Relaxed structures from a DFT study of Li on Ga's site next to O on N's site in GaN (P63mc)

They can include metastable forms and reference structures, such as a clean host or a free molecule. Learned potentials proposed many of the starting structures, and made any amorphous part.

A periodic cell (Ga149LiN149O, charge +1, net moment 2 μB), relaxed in HSE06:
300
Lattice="15.9242 0 0 -7.9621 13.7908 0 0 0 15.534" pbc="T T T"
Ga -1.6 4.606 0.044
Ga 11.149 4.597 0.002
Ga -3.182 7.353 0.003
O 0.011 1.709 1.914
N 3.168 1.832 1.949
N 12.756 1.843 1.95
N 4.775 4.596 1.949
N 7.958 4.596 1.949
N 1.759 4.697 1.891
N 3.188 7.363 1.949
N -4.78 10.11 1.949
N -1.596 10.119 1.95
N 4.778 10.111 1.948
N 7.961 10.105 1.949
N -6.371 12.853 1.946
N -3.189 12.87 1.95
N -0.001 12.874 1.95
N 6.373 12.859 1.947
N 6.365 1.838 1.951
N 9.556 1.839 1.95
N -1.611 4.619 1.962
N 11.141 4.593 1.954
N -3.188 7.365 1.954
N -0.007 7.368 1.952
N 6.366 7.351 1.95
N 9.553 7.351 1.951
N 1.591 10.119 1.951
N 3.188 12.875 1.951
Li -0.062 3.551 2.433
Ga 1.635 0.864 2.593
Ga 4.785 0.908 2.588
Ga 7.964 0.919 2.586
Ga 11.146 0.924 2.586
Ga 14.286 0.877 2.589
Ga 3.225 3.643 2.616
Ga 6.379 3.673 2.59
Ga 9.556 3.678 2.588
Ga 12.763 3.698 2.585
Ga -1.595 6.417 2.583
Ga 4.777 6.44 2.589
Ga 7.963 6.435 2.587
Ga 11.151 6.435 2.584
Ga 1.578 6.497 2.604
Ga -3.185 9.193 2.587
Ga -0.008 9.206 2.588
Ga 3.183 9.208 2.587
Ga 6.368 9.189 2.587
Ga 9.555 9.187 2.586
Ga -4.77 11.936 2.587
Ga 4.769 11.944 2.586
Ga 7.961 11.933 2.588
Ga -1.591 11.953 2.586
Ga 1.591 11.957 2.586
N 1.587 0.917 4.525
N 4.772 0.921 4.539
N 7.961 0.921 4.539
N 11.151 0.922 4.538
N 14.336 0.919 4.522
N 3.19 3.673 4.549
N 6.369 3.677 4.54
N 9.55 3.677 4.54
N 12.732 3.679 4.543
N 4.774 6.436 4.541
N 7.96 6.435 4.54
N 11.145 6.437 4.54
N -1.597 6.45 4.544
N 1.592 6.451 4.544
N -3.187 9.201 4.54
N -0.001 9.199 4.541
N 3.184 9.2 4.539
N 6.367 9.194 4.539
N 9.553 9.194 4.539
N 7.961 11.95 4.539
N -4.778 11.953 4.539
N -1.593 11.956 4.539
N 1.592 11.956 4.539
N 4.776 11.954 4.538
N 0 3.684 4.749
Ga -0.002 1.785 5.193
Ga 3.187 1.834 5.188
Ga 6.371 1.838 5.178
Ga 9.553 1.84 5.177
Ga 12.734 1.846 5.178
Ga -1.646 4.635 5.185
Ga 1.642 4.637 5.19
Ga 4.791 4.602 5.185
Ga 7.963 4.598 5.178
Ga 11.136 4.6 5.176
Ga -3.193 7.366 5.176
Ga -0.01 7.367 5.185
Ga 3.192 7.37 5.182
Ga 6.371 7.356 5.177
Ga 9.553 7.355 5.176
Ga -4.779 10.112 5.178
Ga -1.595 10.118 5.178
Ga 1.59 10.119 5.178
Ga 4.778 10.115 5.178
Ga 7.961 10.107 5.178
Ga -6.369 12.855 5.18
Ga -3.184 12.869 5.178
Ga -0.001 12.873 5.177
Ga 3.183 12.874 5.177
Ga 6.367 12.859 5.178
N -0.001 1.836 7.135
N 3.181 1.838 7.133
N 6.368 1.839 7.129
N 9.555 1.839 7.129
N 12.742 1.839 7.128
N -1.598 4.602 7.139
N 1.595 4.601 7.136
N 4.776 4.597 7.132
N 7.96 4.597 7.129
N 11.145 4.598 7.13
N -3.188 7.358 7.13
N -0.001 7.358 7.135
N 3.184 7.358 7.131
N 6.368 7.355 7.129
N 9.553 7.355 7.129
N -4.78 10.115 7.13
N -1.594 10.116 7.13
N 1.592 10.116 7.129
N 4.777 10.115 7.129
N 7.961 10.114 7.129
N -6.371 12.874 7.128
N -3.187 12.872 7.129
N -0.001 12.873 7.129
N 3.185 12.873 7.128
N 6.369 12.874 7.127
Ga 1.596 0.914 7.777
Ga 4.78 0.917 7.768
Ga 7.962 0.92 7.766
Ga 11.144 0.919 7.766
Ga 14.323 0.916 7.775
Ga -0.004 3.682 7.77
Ga 3.19 3.675 7.774
Ga 6.372 3.677 7.768
Ga 9.553 3.678 7.767
Ga 12.731 3.677 7.771
Ga -1.597 6.447 7.772
Ga 1.591 6.448 7.774
Ga 4.778 6.438 7.768
Ga 7.962 6.436 7.766
Ga 11.145 6.437 7.767
Ga -3.187 9.197 7.767
Ga -0.001 9.201 7.768
Ga 3.184 9.199 7.767
Ga 6.369 9.194 7.766
Ga 9.553 9.193 7.766
Ga 7.96 11.95 7.767
Ga -4.777 11.95 7.767
Ga -1.592 11.953 7.766
Ga 1.591 11.955 7.766
Ga 4.775 11.952 7.766
N 1.59 0.919 9.725
N 4.776 0.92 9.719
N 7.962 0.92 9.718
N 11.148 0.921 9.718
N 14.332 0.92 9.724
N 0 3.677 9.72
N 3.183 3.677 9.724
N 6.369 3.677 9.719
N 9.555 3.678 9.719
N 12.74 3.677 9.722
N -1.594 6.436 9.722
N 1.591 6.436 9.723
N 4.777 6.436 9.719
N 7.961 6.435 9.718
N 11.147 6.436 9.719
N -3.185 9.194 9.719
N -0.001 9.196 9.719
N 3.184 9.195 9.718
N 6.369 9.194 9.718
N 9.554 9.193 9.718
N -4.778 11.952 9.719
N -1.593 11.953 9.718
N 1.592 11.954 9.718
N 4.777 11.953 9.718
N 7.961 11.952 9.719
Ga -0.001 1.839 10.361
Ga 3.187 1.837 10.355
Ga 6.371 1.839 10.354
Ga 9.554 1.84 10.354
Ga 12.736 1.84 10.358
Ga -1.594 4.598 10.358
Ga 1.59 4.598 10.359
Ga 4.78 4.599 10.354
Ga 7.963 4.597 10.355
Ga 11.145 4.598 10.356
Ga -3.188 7.356 10.356
Ga -0.003 7.359 10.355
Ga 3.187 7.358 10.354
Ga 6.371 7.355 10.354
Ga 9.554 7.354 10.354
Ga -4.778 10.111 10.354
Ga -1.594 10.115 10.355
Ga 1.591 10.116 10.354
Ga 4.777 10.113 10.354
Ga 7.962 10.111 10.353
Ga -6.37 12.867 10.356
Ga -3.184 12.87 10.354
Ga 0 12.872 10.354
Ga 3.184 12.872 10.354
Ga 6.369 12.869 10.356
N 0 1.838 12.321
N 3.185 1.835 12.309
N 6.37 1.838 12.308
N 9.555 1.839 12.307
N 12.74 1.839 12.312
N -1.589 4.595 12.313
N 1.589 4.596 12.317
N 4.779 4.597 12.307
N 7.963 4.596 12.308
N 11.149 4.596 12.309
N -3.184 7.353 12.308
N -0.003 7.357 12.306
N 3.186 7.356 12.306
N 6.37 7.354 12.307
N 9.555 7.353 12.307
N -4.777 10.111 12.307
N -1.593 10.114 12.307
N 1.592 10.114 12.307
N 4.777 10.113 12.307
N 7.962 10.111 12.306
N -6.37 12.868 12.31
N -3.185 12.871 12.307
N 0 12.872 12.307
N 3.185 12.872 12.307
N 6.37 12.87 12.31
Ga 1.597 0.912 12.937
Ga 4.782 0.916 12.941
Ga 7.963 0.919 12.942
Ga 11.145 0.919 12.942
Ga 14.326 0.914 12.939
Ga -0.005 3.679 12.947
Ga 3.19 3.676 12.931
Ga 6.373 3.677 12.941
Ga 9.556 3.678 12.943
Ga 12.74 3.68 12.948
Ga -1.593 6.437 12.947
Ga 1.591 6.445 12.932
Ga 4.778 6.437 12.94
Ga 7.963 6.435 12.942
Ga 11.148 6.435 12.945
Ga -3.184 9.192 12.943
Ga -0.001 9.197 12.942
Ga 3.184 9.196 12.94
Ga 6.369 9.192 12.941
Ga 9.555 9.191 12.941
Ga -4.774 11.946 12.94
Ga 4.774 11.949 12.94
Ga 7.962 11.946 12.94
Ga -1.591 11.951 12.941
Ga 1.592 11.953 12.942
N 1.596 0.911 14.906
N 4.777 0.918 14.897
N 7.963 0.92 14.896
N 11.149 0.92 14.897
N 14.33 0.913 14.907
N 0 3.665 14.929
N 3.19 3.672 14.889
N 6.37 3.677 14.896
N 9.556 3.677 14.896
N 12.744 3.677 14.899
N -1.588 6.434 14.897
N 1.59 6.444 14.887
N 4.775 6.434 14.896
N 7.962 6.434 14.896
N 11.149 6.434 14.898
N -3.183 9.192 14.895
N 0 9.197 14.896
N 3.183 9.195 14.895
N 6.368 9.191 14.895
N 9.555 9.19 14.895
N -4.775 11.947 14.895
N 4.775 11.95 14.895
N 7.962 11.946 14.895
N -1.592 11.953 14.895
N 1.593 11.954 14.896
Ga 0.001 1.816 15.471
Ga 3.192 1.837 15.521
Ga 6.373 1.838 15.529
Ga 9.554 1.84 15.53
Ga 12.733 1.845 15.528
Ga 1.597 4.605 15.475
Ga 4.781 4.598 15.523
Ga 7.965 4.597 15.529
Ga -0.006 7.361 15.531
Ga 3.185 7.359 15.525
Ga 6.371 7.353 15.529
Ga 9.557 7.351 15.531
Ga -4.775 10.106 15.529
Ga -1.594 10.114 15.53
Ga 1.591 10.116 15.53
Ga 4.776 10.11 15.527
Ga 7.962 10.104 15.529
Ga -6.367 12.852 15.525
Ga -3.183 12.867 15.529
Ga 0 12.872 15.53
Ga 3.183 12.872 15.53
Ga 6.368 12.856 15.525

A periodic cell (Ga149LiN149O, net moment 1 μB), relaxed in HSE06:
300
Lattice="15.9242 0 0 -7.9621 13.7908 0 0 0 15.534" pbc="T T T"
Ga 3.184 1.839 -0.002
Ga 6.37 1.838 -0.001
Ga 12.74 1.838 -0.001
Ga 1.592 4.597 -0.001
Ga 4.777 4.597 -0.001
Ga 7.963 4.59 0.008
Ga 11.149 4.592 0.001
Ga -3.177 7.359 0
Ga 3.184 7.356 -0.001
Ga 6.364 7.359 0.008
Ga -4.77 10.119 0
Ga 7.959 10.118 0.001
Ga 3.185 12.871 -0.002
Ga 6.369 12.873 -0.001
N 9.553 7.355 1.948
N 0 1.839 1.951
N 3.185 1.839 1.951
N 6.37 1.84 1.952
N 9.554 1.84 1.951
N 12.739 1.839 1.952
N -1.592 4.597 1.951
N 1.592 4.597 1.951
N 4.778 4.597 1.952
N 7.962 4.598 1.957
N 11.146 4.597 1.953
N -3.185 7.355 1.952
N 0 7.355 1.951
N 3.186 7.355 1.952
N 6.37 7.355 1.957
N -4.778 10.113 1.952
N -1.592 10.113 1.951
N 1.593 10.113 1.951
N 4.778 10.113 1.951
N 7.961 10.113 1.953
N -6.37 12.871 1.951
N -3.185 12.872 1.951
N 0 12.872 1.951
N 3.184 12.871 1.951
N 6.369 12.871 1.952
Ga 1.591 0.919 2.588
Ga 4.776 0.918 2.588
Ga 7.962 0.919 2.588
Ga 11.147 0.919 2.588
Ga 14.332 0.92 2.588
Ga -0.001 3.677 2.588
Ga 3.183 3.677 2.587
Ga 6.368 3.676 2.59
Ga 9.556 3.676 2.591
Ga 12.741 3.678 2.588
Ga -1.593 6.435 2.589
Ga 1.591 6.436 2.588
Ga 4.775 6.435 2.59
Ga 7.965 6.438 2.594
Ga 11.146 6.437 2.591
Ga -3.185 9.194 2.589
Ga -0.001 9.194 2.588
Ga 3.184 9.194 2.588
Ga 6.369 9.196 2.591
Ga 9.555 9.193 2.591
Ga -4.778 11.952 2.589
Ga -1.593 11.951 2.588
Ga 1.592 11.952 2.588
Ga 4.777 11.953 2.588
Ga 7.963 11.953 2.588
N 1.591 0.918 4.541
N 4.776 0.918 4.54
N 7.961 0.919 4.54
N 11.146 0.919 4.54
N 14.331 0.919 4.54
N -0.002 3.677 4.541
N 3.183 3.677 4.54
N 6.368 3.677 4.544
N 9.553 3.677 4.543
N 12.738 3.678 4.539
N -1.594 6.435 4.54
N 1.591 6.435 4.54
N 4.775 6.435 4.544
N 11.143 6.437 4.543
N -3.186 9.193 4.539
N -0.001 9.194 4.54
N 3.184 9.194 4.54
N 6.368 9.193 4.543
N 9.554 9.19 4.542
N -4.779 11.951 4.54
N -1.593 11.951 4.54
N 1.592 11.952 4.54
N 4.777 11.952 4.54
N 7.962 11.951 4.539
N 7.963 6.436 4.551
Ga -0.001 1.838 5.177
Ga 3.183 1.837 5.176
Ga 6.368 1.835 5.176
Ga 9.555 1.837 5.177
Ga 12.739 1.84 5.177
Ga -1.595 4.598 5.179
Ga 1.589 4.596 5.176
Ga 4.774 4.595 5.176
Ga 7.962 4.593 5.174
Ga 11.148 4.599 5.181
Ga -3.187 7.355 5.182
Ga -0.004 7.355 5.178
Ga 3.18 7.356 5.176
Ga 6.366 7.357 5.174
Ga 9.559 7.358 5.196
Ga -4.778 10.112 5.182
Ga -1.595 10.112 5.179
Ga 1.59 10.113 5.177
Ga 4.775 10.115 5.177
Ga 7.965 10.114 5.181
Ga -6.37 12.869 5.179
Ga -3.187 12.868 5.178
Ga -0.002 12.87 5.177
Ga 3.184 12.871 5.176
Ga 6.37 12.871 5.177
N -0.001 1.838 7.13
N 3.183 1.837 7.129
N 6.368 1.836 7.129
N 9.553 1.837 7.13
N 12.738 1.838 7.128
N -1.595 4.598 7.131
N 1.59 4.597 7.129
N 4.774 4.595 7.13
N 7.958 4.592 7.138
N 11.146 4.593 7.125
N -3.187 7.356 7.126
N -0.002 7.355 7.129
N 3.182 7.355 7.129
N 6.363 7.354 7.138
N -4.777 10.111 7.126
N -1.593 10.113 7.13
N 1.591 10.113 7.129
N 4.775 10.113 7.13
N 7.958 10.114 7.125
N -6.37 12.869 7.131
N -3.186 12.87 7.129
N -0.001 12.871 7.129
N 3.183 12.871 7.129
N 6.368 12.872 7.128
N 9.548 7.351 7.158
Ga 7.955 6.432 7.709
Ga 1.59 0.916 7.766
Ga 4.774 0.915 7.765
Ga 7.962 0.917 7.765
Ga 11.148 0.919 7.764
Ga 14.33 0.919 7.766
Ga -0.005 3.677 7.766
Ga 3.178 3.674 7.765
Ga 6.361 3.67 7.761
Ga 9.564 3.676 7.761
Ga 12.737 3.678 7.771
Ga -1.599 6.438 7.773
Ga 1.586 6.435 7.765
Ga 4.766 6.432 7.761
Ga 11.155 6.43 7.814
Ga -3.189 9.191 7.771
Ga -0.003 9.193 7.766
Ga 3.182 9.195 7.765
Ga 6.373 9.203 7.761
Ga 9.553 9.205 7.814
Ga -4.778 11.945 7.772
Ga -1.595 11.95 7.766
Ga 1.591 11.951 7.765
Ga 4.777 11.954 7.764
Ga 7.961 11.95 7.771
N 1.591 0.92 9.719
N 4.777 0.922 9.718
N 7.963 0.921 9.719
N 11.145 0.919 9.718
N 14.33 0.919 9.718
N 0 3.676 9.719
N 3.182 3.676 9.718
N 6.362 3.675 9.716
N 9.551 3.686 9.716
N 12.746 3.658 9.721
N -1.579 6.438 9.722
N 1.594 6.435 9.718
N 4.771 6.431 9.716
O 7.846 6.369 9.675
N 11.192 6.397 9.719
N -3.183 9.195 9.72
N 0.002 9.196 9.719
N 3.186 9.194 9.719
N 6.375 9.186 9.716
N 9.543 9.253 9.719
N -4.769 11.963 9.722
N -1.59 11.953 9.719
N 1.593 11.952 9.718
N 4.776 11.951 9.718
N 7.948 11.967 9.721
Li 9.543 7.349 10.111
Ga -1.598 4.6 10.348
Ga 11.16 4.622 10.344
Ga -3.215 7.343 10.339
Ga -4.803 10.094 10.339
Ga 7.99 10.112 10.344
Ga -6.369 12.866 10.348
Ga -0.002 1.838 10.352
Ga 3.182 1.835 10.353
Ga 6.366 1.83 10.353
Ga 9.557 1.839 10.352
Ga 12.742 1.836 10.354
Ga 7.957 4.548 10.352
Ga 1.588 4.596 10.353
Ga 4.768 4.592 10.354
Ga -0.002 7.356 10.352
Ga 3.175 7.357 10.353
Ga 6.325 7.376 10.352
Ga -1.599 10.109 10.352
Ga 1.591 10.114 10.353
Ga 4.779 10.116 10.352
Ga -3.185 12.87 10.352
Ga 0 12.87 10.353
Ga 3.183 12.871 10.353
Ga 6.368 12.875 10.354
N 0 1.839 12.307
N 3.186 1.84 12.307
N 6.372 1.84 12.306
N 9.554 1.842 12.306
N 12.74 1.834 12.309
N -1.591 4.597 12.307
N 1.594 4.598 12.307
N 4.777 4.597 12.307
N 7.96 4.601 12.289
N 11.153 4.586 12.309
N -3.171 7.358 12.307
N 0.008 7.358 12.308
N 3.187 7.356 12.306
N 6.372 7.351 12.289
N -4.767 10.124 12.307
N -1.589 10.115 12.308
N 1.595 10.114 12.307
N 4.78 10.111 12.306
N 7.955 10.124 12.309
N -6.369 12.873 12.307
N -3.179 12.877 12.308
N 0.002 12.873 12.307
N 3.184 12.871 12.307
N 6.365 12.875 12.309
N 9.559 7.358 12.547
Ga 1.592 0.919 12.941
Ga 4.777 0.92 12.943
Ga 7.964 0.918 12.943
Ga 11.148 0.919 12.943
Ga 14.332 0.92 12.944
Ga 0 3.677 12.941
Ga 3.181 3.676 12.944
Ga 6.363 3.671 12.943
Ga 9.563 3.678 12.942
Ga 12.747 3.669 12.941
Ga -1.583 6.437 12.938
Ga 1.593 6.436 12.943
Ga 4.769 6.434 12.943
Ga 11.206 6.407 12.942
Ga -3.183 9.195 12.939
Ga 0.001 9.196 12.942
Ga 3.185 9.196 12.943
Ga 6.374 9.201 12.942
Ga 9.559 9.26 12.942
Ga -4.771 11.96 12.938
Ga -1.591 11.952 12.942
Ga 1.593 11.952 12.943
Ga 4.777 11.953 12.943
Ga 7.959 11.963 12.941
Ga 7.918 6.41 12.958
N 1.593 0.921 14.896
N 4.778 0.922 14.897
N 7.962 0.92 14.896
N 11.146 0.92 14.896
N 14.332 0.92 14.898
N 0.001 3.678 14.896
N 3.186 3.679 14.897
N 6.372 3.679 14.894
N 9.552 3.679 14.895
N 12.741 3.676 14.897
N -1.589 6.436 14.895
N 1.595 6.436 14.897
N 4.78 6.437 14.894
N 7.956 6.433 14.904
N 11.154 6.433 14.902
N -3.183 9.195 14.897
N 0.002 9.194 14.896
N 3.186 9.194 14.896
N 6.37 9.191 14.895
N 9.555 9.201 14.902
N -4.776 11.955 14.895
N -1.591 11.953 14.896
N 1.593 11.952 14.897
N 4.777 11.952 14.896
N 7.961 11.954 14.897
Ga 0.001 1.839 15.532
Ga 9.555 1.838 15.532
Ga -1.591 4.597 15.532
Ga 0.001 7.356 15.532
Ga 9.559 7.358 15.53
Ga -1.591 10.114 15.531
Ga 1.592 10.114 15.532
Ga 4.776 10.114 15.532
Ga -6.369 12.873 15.532
Ga -3.184 12.872 15.532
Ga 0 12.871 15.532

A periodic cell (Ga149LiN149O, charge -1), relaxed in HSE06:
300
Lattice="15.9242 0 0 -7.9621 13.7908 0 0 0 15.534" pbc="T T T"
Ga 3.184 1.838 -0.002
Ga 1.591 4.597 -0.002
Ga 4.778 4.597 -0.002
Ga 7.961 4.6 0.001
Ga 6.372 7.353 0.001
N 9.553 7.354 1.941
N -1.591 10.114 1.95
N 0 1.839 1.952
N 3.184 1.839 1.953
N 6.369 1.839 1.953
N 9.554 1.838 1.951
N 12.739 1.838 1.952
N -1.592 4.597 1.95
N 1.592 4.597 1.953
N 4.777 4.597 1.954
N 7.961 4.594 1.957
N 11.146 4.594 1.952
N -3.183 7.356 1.95
N 0.001 7.355 1.951
N 3.184 7.355 1.953
N 6.367 7.355 1.957
N -4.776 10.115 1.95
N 1.593 10.113 1.952
N 4.776 10.113 1.951
N 7.959 10.114 1.952
N -6.37 12.872 1.95
N -3.184 12.872 1.951
N 0 12.872 1.952
N 3.184 12.871 1.953
N 6.368 12.872 1.952
Ga 1.591 0.917 2.588
Ga 4.776 0.918 2.588
Ga 7.962 0.919 2.588
Ga 11.147 0.92 2.587
Ga 14.331 0.919 2.588
Ga -0.003 3.678 2.588
Ga 3.184 3.677 2.588
Ga 6.37 3.678 2.59
Ga 9.555 3.678 2.587
Ga 12.738 3.679 2.586
Ga -1.595 6.436 2.586
Ga 1.59 6.436 2.588
Ga 4.777 6.436 2.59
Ga 7.967 6.438 2.584
Ga 11.144 6.438 2.58
Ga -3.186 9.193 2.584
Ga -0.002 9.194 2.587
Ga 3.185 9.194 2.588
Ga 6.37 9.195 2.587
Ga 9.555 9.19 2.58
Ga -4.778 11.95 2.586
Ga -1.594 11.951 2.587
Ga 1.592 11.952 2.588
Ga 4.778 11.952 2.587
Ga 7.962 11.951 2.586
N 1.591 0.919 4.542
N 4.776 0.919 4.541
N 7.962 0.919 4.542
N 11.146 0.919 4.541
N 14.331 0.919 4.541
N -0.001 3.677 4.542
N 3.183 3.677 4.542
N 6.368 3.677 4.545
N 9.553 3.676 4.541
N 12.74 3.677 4.537
N -1.592 6.435 4.537
N 1.591 6.435 4.542
N 4.776 6.435 4.545
N 7.962 6.436 4.544
N 11.145 6.437 4.534
N -3.184 9.195 4.534
N 0 9.194 4.54
N 3.184 9.194 4.542
N 6.367 9.193 4.541
N 9.554 9.192 4.534
N -4.778 11.953 4.537
N -1.593 11.952 4.54
N 1.592 11.952 4.542
N 4.777 11.952 4.541
N 7.962 11.953 4.537
Ga -0.001 1.838 5.179
Ga 3.183 1.837 5.178
Ga 6.368 1.837 5.178
Ga 9.555 1.839 5.178
Ga 12.739 1.841 5.178
Ga -1.596 4.599 5.18
Ga 1.59 4.597 5.178
Ga 4.775 4.596 5.179
Ga 7.963 4.597 5.174
Ga 11.148 4.601 5.177
Ga -3.188 7.356 5.177
Ga -0.004 7.355 5.179
Ga 3.182 7.355 5.178
Ga 6.37 7.357 5.174
Ga 9.559 7.358 5.187
Ga -4.778 10.111 5.177
Ga -1.596 10.111 5.178
Ga 1.59 10.112 5.178
Ga 4.778 10.113 5.178
Ga 7.966 10.112 5.177
Ga -6.37 12.868 5.18
Ga -3.188 12.868 5.179
Ga -0.002 12.87 5.178
Ga 3.185 12.872 5.178
Ga 6.372 12.87 5.178
N -0.001 1.839 7.131
N 3.184 1.838 7.131
N 6.369 1.838 7.131
N 9.553 1.838 7.131
N 12.739 1.838 7.129
N -1.595 4.598 7.131
N 1.591 4.597 7.131
N 4.775 4.596 7.132
N 7.96 4.596 7.136
N 11.146 4.593 7.117
N -3.184 7.359 7.117
N -0.001 7.355 7.129
N 3.184 7.355 7.131
N 6.368 7.354 7.136
N 9.55 7.352 7.14
N -4.773 10.112 7.117
N -1.591 10.114 7.129
N 1.593 10.113 7.131
N 4.776 10.112 7.131
N 7.957 10.114 7.117
N -6.37 12.869 7.131
N -3.185 12.871 7.129
N 0 12.872 7.131
N 3.184 12.871 7.131
N 6.369 12.872 7.129
Ga 7.967 6.438 7.724
Ga 1.59 0.914 7.769
Ga 4.775 0.915 7.768
Ga 7.962 0.919 7.768
Ga 11.148 0.921 7.767
Ga 14.33 0.919 7.769
Ga -0.006 3.678 7.769
Ga 3.18 3.675 7.768
Ga 6.367 3.675 7.767
Ga 9.565 3.681 7.763
Ga 12.733 3.682 7.774
Ga -1.603 6.441 7.774
Ga 1.587 6.436 7.768
Ga 4.773 6.434 7.767
Ga 11.152 6.435 7.812
Ga -3.191 9.19 7.77
Ga -0.004 9.193 7.768
Ga 3.185 9.195 7.768
Ga 6.378 9.201 7.763
Ga 9.556 9.199 7.812
Ga -4.778 11.941 7.774
Ga -1.595 11.949 7.768
Ga 7.963 11.944 7.774
Ga 1.592 11.952 7.767
Ga 4.779 11.953 7.767
N 1.591 0.92 9.72
N 4.779 0.923 9.72
N 7.963 0.922 9.721
N 11.145 0.919 9.72
N 14.33 0.918 9.72
N 0 3.677 9.72
N 3.183 3.677 9.72
N 6.364 3.675 9.719
N 9.55 3.688 9.715
N 12.744 3.658 9.721
N -1.576 6.439 9.722
N 1.596 6.436 9.72
N 4.773 6.433 9.719
O 7.829 6.359 9.663
N 11.206 6.394 9.695
N -3.181 9.196 9.717
N 0.004 9.197 9.72
N 3.187 9.194 9.721
N 6.377 9.185 9.715
N 9.548 9.266 9.695
N -4.766 11.965 9.722
N -1.588 11.954 9.72
N 1.593 11.953 9.72
N 4.776 11.95 9.72
N 7.948 11.966 9.721
Ga -1.601 4.603 10.349
Ga 11.156 4.637 10.35
Ga -3.222 7.341 10.343
Ga -4.809 10.088 10.343
Ga 8.001 10.101 10.35
Ga -6.369 12.861 10.349
Ga -0.002 1.838 10.354
Ga 3.182 1.835 10.355
Ga 6.367 1.834 10.357
Ga 9.557 1.846 10.355
Ga 12.741 1.84 10.357
Ga 1.588 4.597 10.355
Ga 4.772 4.594 10.358
Ga 7.961 4.561 10.364
Ga -0.003 7.355 10.356
Ga 3.179 7.356 10.357
Ga 6.338 7.373 10.364
Li 9.597 7.38 10.362
Ga -1.602 10.108 10.353
Ga 1.592 10.113 10.356
Ga 4.785 10.112 10.355
Ga -3.186 12.869 10.356
Ga 0 12.871 10.356
Ga 3.185 12.872 10.356
Ga 6.371 12.873 10.357
N 0 1.839 12.309
N 3.185 1.839 12.309
N 6.37 1.841 12.31
N 9.553 1.842 12.308
N 12.74 1.836 12.312
N -1.592 4.596 12.307
N 1.593 4.597 12.309
N 4.775 4.596 12.309
N 7.957 4.603 12.296
N 11.15 4.592 12.31
N 6.373 7.348 12.296
N -3.181 7.355 12.308
N 0.004 7.356 12.311
N 3.187 7.354 12.31
N -4.775 10.117 12.308
N -1.59 10.115 12.309
N 1.594 10.114 12.31
N 4.779 10.111 12.308
N 7.959 10.119 12.31
N -6.37 12.872 12.307
N -3.183 12.875 12.311
N 0.001 12.873 12.31
N 3.185 12.871 12.309
N 6.368 12.873 12.312
N 9.547 7.351 12.377
Ga 1.591 0.915 12.941
Ga 4.777 0.918 12.944
Ga 7.963 0.921 12.943
Ga 11.147 0.922 12.943
Ga 14.331 0.919 12.944
Ga -0.004 3.679 12.941
Ga 3.183 3.676 12.945
Ga 6.372 3.682 12.944
Ga 9.561 3.689 12.938
Ga 12.735 3.683 12.94
Ga -1.602 6.439 12.937
Ga 1.591 6.436 12.944
Ga 4.782 6.435 12.944
Ga 7.999 6.457 12.938
Ga 11.116 6.455 12.917
Ga -3.193 9.189 12.933
Ga -0.003 9.194 12.942
Ga 3.187 9.194 12.943
Ga 6.382 9.194 12.938
Ga 9.556 9.158 12.917
Ga -4.779 11.942 12.937
Ga 7.964 11.945 12.94
Ga -1.594 11.95 12.942
Ga 1.592 11.952 12.944
Ga 4.78 11.951 12.943
N 1.592 0.92 14.897
N 4.777 0.921 14.899
N 7.962 0.919 14.898
N 11.146 0.919 14.898
N 14.332 0.919 14.899
N 0.001 3.677 14.897
N 3.185 3.678 14.899
N 6.369 3.676 14.897
N 9.551 3.678 14.895
N 12.741 3.675 14.898
N -1.589 6.435 14.896
N 1.594 6.435 14.899
N 4.776 6.436 14.897
N 7.948 6.428 14.91
N 11.157 6.429 14.903
N -3.183 9.195 14.895
N 0.001 9.194 14.897
N 3.185 9.194 14.898
N 6.368 9.191 14.895
N 9.554 9.206 14.903
N -4.776 11.956 14.896
N -1.591 11.953 14.897
N 1.592 11.952 14.898
N 4.776 11.951 14.898
N 7.96 11.955 14.898
Ga 0 1.839 15.532
Ga 6.369 1.839 15.532
Ga 9.554 1.843 15.53
Ga 12.739 1.84 15.531
Ga -1.594 4.598 15.529
Ga 11.148 4.603 15.527
Ga -3.188 7.353 15.525
Ga -0.002 7.355 15.53
Ga 3.185 7.355 15.532
Ga 9.557 7.356 15.503
Ga -4.781 10.112 15.525
Ga -1.596 10.111 15.528
Ga 1.592 10.113 15.532
Ga 4.78 10.111 15.53
Ga 7.968 10.112 15.527
Ga -6.369 12.869 15.529
Ga -3.186 12.87 15.53
Ga -0.001 12.871 15.532
Ga 3.185 12.872 15.532
Ga 6.371 12.871 15.531
